Mg2BeHgTe4 (P-42m)

This crystal was derived from Be3ZnTe4 (P-43m; itself a constructed crystal) by replacing Zn by Hg, then replacing 66.7% of the Be by Mg in an ordered pattern.

How was it computed?
The geometry is from r2SCAN (our DFT code, 500 eV cutoff) under symmetry constraints. Values from the hybrid HSE06 (our DFT code), PBEsol (our DFT code) and the machine-learned potential MACE-MPA-0 follow a separate relaxation.

Computing times, on virtual CPUs of a shared AMD EPYC server
Method | k-points | One run
r2SCAN (our DFT code) | 4×4×4 | 58 s on 1 CPU
PBEsol (our DFT code) | 4×4×4 | 25 s on 1 CPU
SCAN+rVV10 (VASP) | 4×4×4 | not given
r2SCAN+D3(BJ) (VASP) | 4×4×4 | not given
DD-RSH-CAM (VASP) | 2×2×2 | not given
HSE06 (our DFT code) | 3×3×3 | 88 s on 1 CPU
MACE-MPA-0 | n/a | under 1 s on 1 CPU
One run is the wall time to compute the 8-atom cell from scratch, at fixed geometry with those k-points, plus any analysis of its bands, orbitals and charges, which differs between methods. One run of DD-RSH-CAM (VASP) leaves out the run for its permittivity. Semilocal runs correct the energies, forces and stresses of HSE06 (our DFT code) for a coarse k-mesh, and a single run's time leaves them out.

Spin-orbit coupling is left out of the properties listed below, though the crystal holds Hg and Te. The HSE06 k-mesh is coarse, which can put its gap about 0.05 eV off.

Where are the atoms?
{"space_group": "P-42m (No. 111)", "abc_angstrom": [6.282, 6.282, 6.296], "angles": [90, 90, 90], "sites": [["Be", "1d", 0.5, 0.5, 0], ["Mg", "2f", 0, 0.5, 0.5], ["Hg", "1a", 0, 0, 0], ["Te", "4n", 0.2736, 0.7264, 0.2344]]}

Mg has 4 Te at 2.79 Å; Be has 4 Te at 2.49 Å; Hg has 4 Te at 2.84 Å.

What does the calculation predict?
Property | r2SCAN | HSE06 | PBEsol | MACE-MPA-0
Band gap (eV) | 1.31 | 1.75 | 0.97 | n/a
Formation energy (eV/atom) | −0.657 | −0.677 | −0.501 | −0.543
Volume per atom (Å³) | 31.05 | 30.88 | 30.38 | 31.90
Mean static permittivity | 10.8 | n/a | n/a | n/a
Bulk modulus (GPa) | n/a | 43 | 42 | 39
Harmonic-mean hole mass (m_e) | 0.31 | 0.32 | 0.25 | n/a

In r2SCAN the gap is direct; the valence edge is mainly Te p; the conduction edge is mainly Hg s and Te p.

What is known of its stability?
At 0 K, r2SCAN finds no imaginary vibration at the zone centre. Its r2SCAN energy of mixing from Be3HgTe4 and Mg3HgTe4 in the P-43m structure is +14 meV/atom.